Relaxed structures: Im-3m Li(110) on P4132 Ta3Al2C(100)

12 cells of Li(110) on 2 of Ta3Al2C(100), with [1-10] along [011]; the film is strained by +1.4% and −4.4% in the plane and +1.9% along its normal. The learned potential PET-MAD placed the film on the substrate, for up to three pairs of terminations. DFT then relaxed up to 6 Å on each side of the interface, with the rest of the substrate held and the rest of the film rigid, and the same atoms of each slab alone.

The interface (Al28C14Li60Ta42), relaxed in r2SCAN+rVV10:
144
Lattice="7.0432 7.0432 0 -7.0432 7.0432 0 0 0 36" pbc="T T F"
Al -4.822 9.102 6.525
Al 2.221 9.102 6.525
Ta -0.221 0.896 6.803
Ta -0.221 7.939 6.803
Ta 0.292 4.331 7.33
Al -2.226 5.961 7.319
Al 4.817 5.961 7.319
Ta 0.292 11.374 7.33
C -0.906 2.657 7.747
C -0.906 9.7 7.747
Ta -5.013 6.684 7.987
Ta 2.03 6.684 7.987
Al -4.01 4.02 8.114
Al 3.033 4.02 8.114
Ta -2.635 8.544 8.387
Ta 4.408 8.544 8.387
Ta 0.87 2.084 9.086
Ta 0.87 9.127 9.086
Al -0.499 6.517 9.175
Al -0.499 13.56 9.175
Ta -1.425 3.837 9.572
C -4.397 7.935 9.598
C 2.646 7.935 9.598
Ta -1.425 10.88 9.572
Al 1.283 4.765 9.964
Al 1.283 11.808 9.964
Ta -3.199 6.162 10.155
Ta 3.844 6.162 10.155
Ta -3.829 9.683 10.787
Ta 3.214 9.683 10.787
Al -1.266 8.3 10.956
Al 5.777 8.3 10.956
C -2.635 4.403 11.347
C -2.635 11.446 11.347
Ta -5.593 7.355 11.366
Ta 1.45 7.355 11.366
Al 0.495 3.026 11.749
Al 0.495 10.069 11.749
Ta -0.88 5.601 11.913
Ta -0.88 12.644 11.913
Ta -4.402 4.963 12.551
Ta 2.641 4.963 12.551
Al -3.028 7.537 12.726
Al 4.016 7.537 12.726
Ta -2.079 3.212 13.119
C 0.879 6.153 13.122
Ta -2.076 10.256 13.122
C 0.874 13.194 13.118
Al 2.255 2.254 13.507
Al 2.256 9.296 13.509
Ta -0.317 0.877 13.671
Ta -0.312 7.919 13.673
Ta 0.318 4.386 14.301
Ta 0.322 11.425 14.3
Al -2.265 5.767 14.5
Al 4.777 5.766 14.504
C -0.88 2.599 14.89
Ta -4.986 6.709 14.894
Ta 2.063 6.706 14.906
C -0.872 9.639 14.897
Al 3.01 4.007 15.275
Al 3.011 11.05 15.275
Ta -2.661 8.485 15.435
Ta 4.373 8.486 15.443
Ta 0.897 2.089 16.09
Ta 0.907 9.127 16.099
Al -0.487 6.532 16.24
Al -0.495 13.573 16.234
Ta -1.486 3.821 16.562
C -4.363 7.926 16.643
Ta -1.476 10.863 16.566
C 2.686 7.923 16.667
Al 1.254 4.722 17.088
Al 1.249 11.762 17.077
Ta -3.189 6.126 17.252
Ta 3.848 6.117 17.285
Ta -3.733 9.613 17.825
Ta 3.307 9.624 17.85
Al -1.226 1.264 18.006
Al -1.21 8.284 18.041
Ta -5.603 7.282 18.172
Ta 1.462 7.292 18.217
C -2.694 4.419 18.316
C 4.373 4.375 18.303
Li -0.855 5.545 18.887
Li 0.592 10.043 18.944
Li 0.565 3.028 18.953
Li -0.93 12.603 18.992
Li -4.396 4.91 19.555
Li 2.769 4.863 19.622
Li -2.851 7.058 19.883
Li 3.959 7.441 19.895
Li -1.955 10.281 19.903
Li -2.005 3.37 19.961
Li -4.54 8.804 20.512
Li -0.434 0.962 20.56
Li -0.346 7.998 20.916
Li 2.378 9.146 21.084
Li -5.745 6.629 21.98
Li -0.871 5.32 22.135
Li 2.01 6.237 22.068
Li 0.131 10.948 22.131
Li 0.957 3.099 22.237
Li 5.08 6.194 22.344
Li -3.67 4.707 22.378
Li -3.046 10.569 22.43
Li -2.015 2.126 22.521
Li -2.883 7.714 22.576
Li -0.527 1.004 24.774
Li -2.875 3.352 24.774
Li 0.06 3.938 24.774
Li 2.995 4.525 24.774
Li -5.222 5.699 24.774
Li -2.288 6.286 24.774
Li 0.647 6.873 24.774
Li 3.582 7.46 24.774
Li -4.635 8.634 24.774
Li -1.701 9.221 24.774
Li 1.234 9.808 24.774
Li -1.114 12.155 24.774
Li -1.709 2.176 27.226
Li 1.226 2.763 27.226
Li -4.057 4.524 27.226
Li -1.122 5.111 27.226
Li 1.813 5.697 27.226
Li 4.747 6.284 27.226
Li -6.404 6.871 27.226
Li -3.47 7.458 27.226
Li -0.535 8.045 27.226
Li 2.4 8.632 27.226
Li -2.883 10.393 27.226
Li 0.052 10.98 27.226
Li -0.526 1.012 29.626
Li -2.873 3.359 29.626
Li 0.061 3.946 29.626
Li 2.996 4.533 29.626
Li -5.221 5.707 29.626
Li -2.287 6.294 29.626
Li 0.648 6.881 29.626
Li 3.583 7.468 29.626
Li -4.634 8.642 29.626
Li -1.699 9.229 29.626
Li 1.235 9.816 29.626
Li -1.113 12.163 29.626

The strained slab of Im-3m Li(110) alone (Li60), relaxed in r2SCAN+rVV10:
60
Lattice="7.0432 7.0432 0 -7.0432 7.0432 0 0 0 23.04" pbc="T T F"
Li -0.485 1.054 6.631
Li -2.844 3.399 6.634
Li 0.09 3.991 6.583
Li 3.024 4.571 6.618
Li -5.192 5.745 6.615
Li -2.255 6.336 6.591
Li 0.683 6.926 6.619
Li 3.619 7.507 6.598
Li -4.594 8.68 6.592
Li -1.659 9.274 6.627
Li 1.27 9.857 6.587
Li -1.085 12.206 6.604
Li 1.379 2.932 9.043
Li -0.963 5.273 9.044
Li -3.311 7.639 9.045
Li 2.555 8.81 9.046
Li 0.214 11.14 9.046
Li -1.553 2.343 9.07
Li -3.896 4.709 9.066
Li 1.974 5.87 9.06
Li 4.908 6.457 9.054
Li -6.24 7.034 9.068
Li -0.378 8.206 9.067
Li -2.723 10.57 9.065
Li -0.549 1 11.533
Li -2.896 3.348 11.533
Li 0.038 3.934 11.533
Li 2.973 4.521 11.533
Li -5.244 5.695 11.533
Li -2.309 6.282 11.533
Li 0.625 6.869 11.533
Li 3.56 7.456 11.533
Li -4.657 8.63 11.533
Li -1.722 9.217 11.533
Li 1.212 9.804 11.533
Li -1.136 12.152 11.533
Li -1.731 2.172 13.985
Li 1.204 2.759 13.985
Li -4.079 4.52 13.985
Li -1.144 5.107 13.985
Li 1.791 5.693 13.985
Li 4.725 6.28 13.985
Li -6.426 6.867 13.985
Li -3.492 7.454 13.985
Li -0.557 8.041 13.985
Li 2.378 8.628 13.985
Li -2.905 10.389 13.985
Li 0.03 10.976 13.985
Li -0.547 1.008 16.385
Li -2.895 3.355 16.385
Li 0.04 3.942 16.385
Li 2.974 4.529 16.385
Li -5.243 5.703 16.385
Li -2.308 6.29 16.385
Li 0.626 6.877 16.385
Li 3.561 7.464 16.385
Li -4.656 8.638 16.385
Li -1.721 9.225 16.385
Li 1.213 9.812 16.385
Li -1.134 12.159 16.385

The interface (Al28C14Li60Ta42), relaxed in r2SCAN+rVV10:
144
Lattice="7.0432 7.0432 0 -7.0432 7.0432 0 0 0 35.84" pbc="T T F"
Al -1.196 1.212 6.623
Al -1.196 8.256 6.623
Ta -3.662 9.696 6.599
Ta 3.382 9.696 6.599
C -2.629 4.303 7.033
C -2.629 11.347 7.033
Al 0.64 3.128 7.236
Al 0.64 10.172 7.236
Ta -5.612 7.454 7.256
Ta 1.431 7.454 7.256
Ta -1.05 5.542 7.596
Ta -1.05 12.586 7.596
Ta -4.342 4.992 8.209
Ta 2.701 4.992 8.209
Al -3.039 7.538 8.346
Al 4.004 7.538 8.346
C 0.846 6.098 8.701
C 0.846 13.141 8.701
Ta -2.077 3.182 8.856
Ta -2.077 10.225 8.856
Al 2.246 2.286 9.16
Al 2.246 9.329 9.16
Ta -0.327 0.844 9.371
Ta -0.327 7.887 9.371
Ta 0.313 4.438 9.955
Ta 0.313 11.481 9.955
Al -2.271 5.801 10.142
Al 4.772 5.801 10.142
C -0.837 2.636 10.537
Ta -4.973 6.735 10.528
Ta 2.07 6.735 10.528
C -0.838 9.679 10.537
Al -4.025 4.031 10.921
Al 3.018 4.031 10.921
Ta -2.631 8.489 11.13
Ta 4.412 8.489 11.13
Ta 0.88 2.08 11.736
Ta 0.88 9.123 11.736
Al -0.494 6.549 11.912
Al 6.549 6.549 11.912
Ta -1.442 3.84 12.298
C -4.402 7.924 12.298
C 2.641 7.924 12.298
Ta -1.442 10.884 12.298
Al 1.267 4.788 12.684
Al 1.267 11.832 12.684
Ta -3.201 6.17 12.853
Ta 3.843 6.174 12.85
Ta -3.834 9.7 13.487
Ta 3.211 9.699 13.494
Al -1.258 1.275 13.683
Al -1.255 8.317 13.68
C -2.636 4.427 14.064
C 4.406 4.433 14.057
Ta -5.59 7.366 14.074
Ta 1.454 7.362 14.076
Al 0.507 3.026 14.471
Al 0.509 10.07 14.469
Ta -0.86 5.593 14.636
Ta -0.858 12.642 14.634
Ta -4.417 4.968 15.239
Ta 2.63 4.963 15.232
Al -3.019 7.552 15.43
Al 4.025 7.561 15.44
Ta -2.12 3.227 15.819
Ta -2.11 10.263 15.793
C 0.841 6.14 15.863
C 0.842 13.197 15.857
Al 2.248 2.261 16.267
Al 2.25 9.31 16.272
Ta -0.306 0.922 16.415
Ta -0.3 7.953 16.404
Ta 0.267 4.33 16.986
Ta 0.257 11.394 16.985
Al -2.214 5.863 17.239
Al 4.844 5.864 17.223
Ta 2.131 6.743 17.42
Ta -4.931 6.756 17.426
C -0.959 9.715 17.631
C -0.972 2.666 17.658
Al 3.007 4.042 17.962
Ta -2.627 8.548 18.032
Al 2.971 11.088 18.008
Ta 4.386 8.558 18.082
Li 0.794 9.197 18.665
Li 0.731 2.093 18.759
Li 6.636 6.712 19.131
Li -1.485 3.916 19.221
Li -0.466 6.742 19.195
Li -1.496 10.833 19.301
Li 4.052 5.974 19.799
Li 1.206 11.894 19.84
Li 1.357 4.934 19.855
Li -3.293 6.143 19.852
Li -4.124 9.486 20.177
Li 2.146 7.788 20.271
Li 3.296 10.045 20.65
Li -1.354 1.585 21.49
Li -5.426 7.637 21.646
Li -2.258 7.849 21.802
Li 0.194 9.747 21.921
Li -1.681 4.704 22.111
Li -2.857 10.803 22.144
Li -0.631 12.712 22.106
Li 0.459 6.664 22.2
Li 1.136 3.679 22.291
Li -4.633 5.014 22.429
Li 3.439 6.597 22.363
Li 0.162 2.618 24.601
Li -2.773 3.205 24.601
Li 2.509 4.966 24.601
Li -0.425 5.553 24.601
Li -3.36 6.14 24.601
Li -6.295 6.727 24.601
Li 4.857 7.314 24.601
Li 1.922 7.901 24.601
Li -1.012 8.488 24.601
Li -3.947 9.074 24.601
Li 1.335 10.835 24.601
Li -1.599 11.422 24.601
Li -1.004 1.443 27.053
Li 1.344 3.79 27.053
Li -1.591 4.377 27.053
Li -4.526 4.964 27.053
Li 3.691 6.138 27.053
Li 0.757 6.725 27.053
Li -2.178 7.312 27.053
Li -5.113 7.899 27.053
Li 3.105 9.073 27.053
Li 0.17 9.66 27.053
Li -2.765 10.246 27.053
Li -0.417 12.594 27.053
Li 0.16 2.626 29.453
Li -2.774 3.213 29.453
Li 2.508 4.974 29.453
Li -0.427 5.561 29.453
Li -3.361 6.147 29.453
Li -6.296 6.734 29.453
Li 4.856 7.321 29.453
Li 1.921 7.908 29.453
Li -1.013 8.495 29.453
Li -3.948 9.082 29.453
Li 1.334 10.843 29.453
Li -1.6 11.43 29.453

The interface (Al28C14Li60Ta42), relaxed in r2SCAN+rVV10:
144
Lattice="7.0432 7.0432 0 -7.0432 7.0432 0 0 0 35.84" pbc="T T F"
C -2.559 4.613 6.708
C 4.484 4.613 6.708
Ta -5.476 7.379 6.694
Ta 1.567 7.379 6.694
Al 0.409 2.927 6.796
Al 0.409 9.97 6.796
Ta -0.728 5.473 6.933
Ta -0.728 12.516 6.933
Ta -4.422 4.923 7.507
Ta 2.621 4.923 7.507
Al -2.911 7.565 7.643
Al 4.132 7.565 7.643
C -6.141 6.148 8.186
C 0.902 6.148 8.186
Ta -2.094 3.265 8.269
Ta -2.094 10.308 8.269
Al -4.772 9.302 8.576
Al 2.271 9.302 8.576
Ta -0.341 0.856 8.713
Ta -0.341 7.899 8.713
Ta 0.315 4.433 9.367
Ta 0.315 11.476 9.367
Al -2.276 5.817 9.53
Al 4.767 5.817 9.53
C -0.85 2.637 9.922
Ta -4.952 6.721 9.931
Ta 2.091 6.721 9.931
C -0.85 9.68 9.922
Al -4.024 4.032 10.311
Al 3.019 4.032 10.311
Ta -2.628 8.48 10.502
Ta 4.415 8.48 10.502
Ta 0.874 2.072 11.131
Ta 0.874 9.115 11.131
Al -0.494 6.548 11.299
Al -0.494 13.591 11.299
Ta -1.442 3.84 11.683
C -4.402 7.924 11.683
C 2.641 7.924 11.683
Ta -1.442 10.884 11.683
Al 1.267 4.788 12.069
Al 1.267 11.832 12.069
Ta -3.203 6.163 12.244
Ta 3.84 6.163 12.244
Ta -3.84 9.692 12.883
Ta 3.202 9.692 12.883
Al -1.266 8.306 13.056
Al 5.777 8.306 13.053
Ta -5.591 7.356 13.439
Ta 1.452 7.358 13.443
C -2.639 4.395 13.455
C -2.641 11.437 13.455
Al 0.498 3.026 13.841
Al 0.498 10.068 13.843
Ta -0.885 5.589 14.012
Ta -0.889 12.629 14.012
Ta -4.413 4.964 14.646
Ta 2.631 4.967 14.652
Al -3.025 7.545 14.818
Al 4.016 7.544 14.819
C 0.86 6.167 15.229
C 0.857 13.209 15.225
Ta -2.096 3.199 15.253
Ta -2.098 10.241 15.255
Al 2.253 2.253 15.62
Al 2.254 9.294 15.624
Ta -0.325 0.893 15.723
Ta -0.324 7.936 15.735
Ta 0.281 4.354 16.395
Ta 0.282 11.394 16.398
Al -2.253 5.81 16.59
Al 4.784 5.804 16.59
Ta -4.922 6.758 16.863
Ta 2.113 6.76 16.882
C -0.924 2.645 17.051
C -0.929 9.692 17.058
Al 2.914 3.987 17.411
Al 2.933 11.029 17.401
Ta -2.663 8.495 17.483
Ta 4.397 8.486 17.488
Ta 0.841 1.983 18.013
Ta 0.844 9.049 18.026
Al -0.367 6.557 18.331
Al -0.366 13.604 18.308
Li -1.449 3.847 18.671
Li -1.422 10.943 18.679
Li 4.02 6.058 19.237
Li 1.212 4.647 19.347
Li -2.944 5.974 19.252
Li 1.323 11.873 19.271
Li 3.187 9.83 19.835
Li -4.931 7.407 19.884
Li -3.799 9.964 19.864
Li 1.839 7.301 19.982
Li -1.273 8.385 20.122
Li -1.132 1.19 20.217
Li -0.702 5.676 21.232
Li 0.495 10.595 21.503
Li 5.156 5.926 21.859
Li 1.512 2.41 21.958
Li -1.189 3.11 21.986
Li -3.744 4.582 22.028
Li -6.151 6.492 22.133
Li -3.082 7.379 22.149
Li 2.243 5.307 22.154
Li 3.339 8.402 22.176
Li -2.348 10.185 22.225
Li 0.402 8.029 22.323
Li -0.181 0.657 24.555
Li -2.528 3.004 24.555
Li 0.406 3.591 24.555
Li 3.341 4.178 24.555
Li -4.876 5.352 24.555
Li -1.942 5.939 24.555
Li 0.993 6.526 24.555
Li 3.928 7.113 24.555
Li -4.289 8.287 24.555
Li -1.355 8.874 24.555
Li 1.58 9.461 24.555
Li -0.768 11.808 24.555
Li -1.363 1.829 27.007
Li 1.572 2.416 27.007
Li -3.711 4.176 27.007
Li -0.776 4.763 27.007
Li 2.159 5.35 27.007
Li 5.093 5.937 27.007
Li -6.058 6.524 27.007
Li -3.124 7.111 27.007
Li -0.189 7.698 27.007
Li 2.746 8.285 27.007
Li -2.537 10.046 27.007
Li 0.398 10.633 27.007
Li -0.179 0.664 29.407
Li -2.527 3.012 29.407
Li 0.407 3.599 29.407
Li 3.342 4.186 29.407
Li -4.875 5.36 29.407
Li -1.94 5.947 29.407
Li 0.994 6.534 29.407
Li 3.929 7.121 29.407
Li -4.288 8.294 29.407
Li -1.353 8.881 29.407
Li 1.581 9.468 29.407
Li -0.766 11.816 29.407
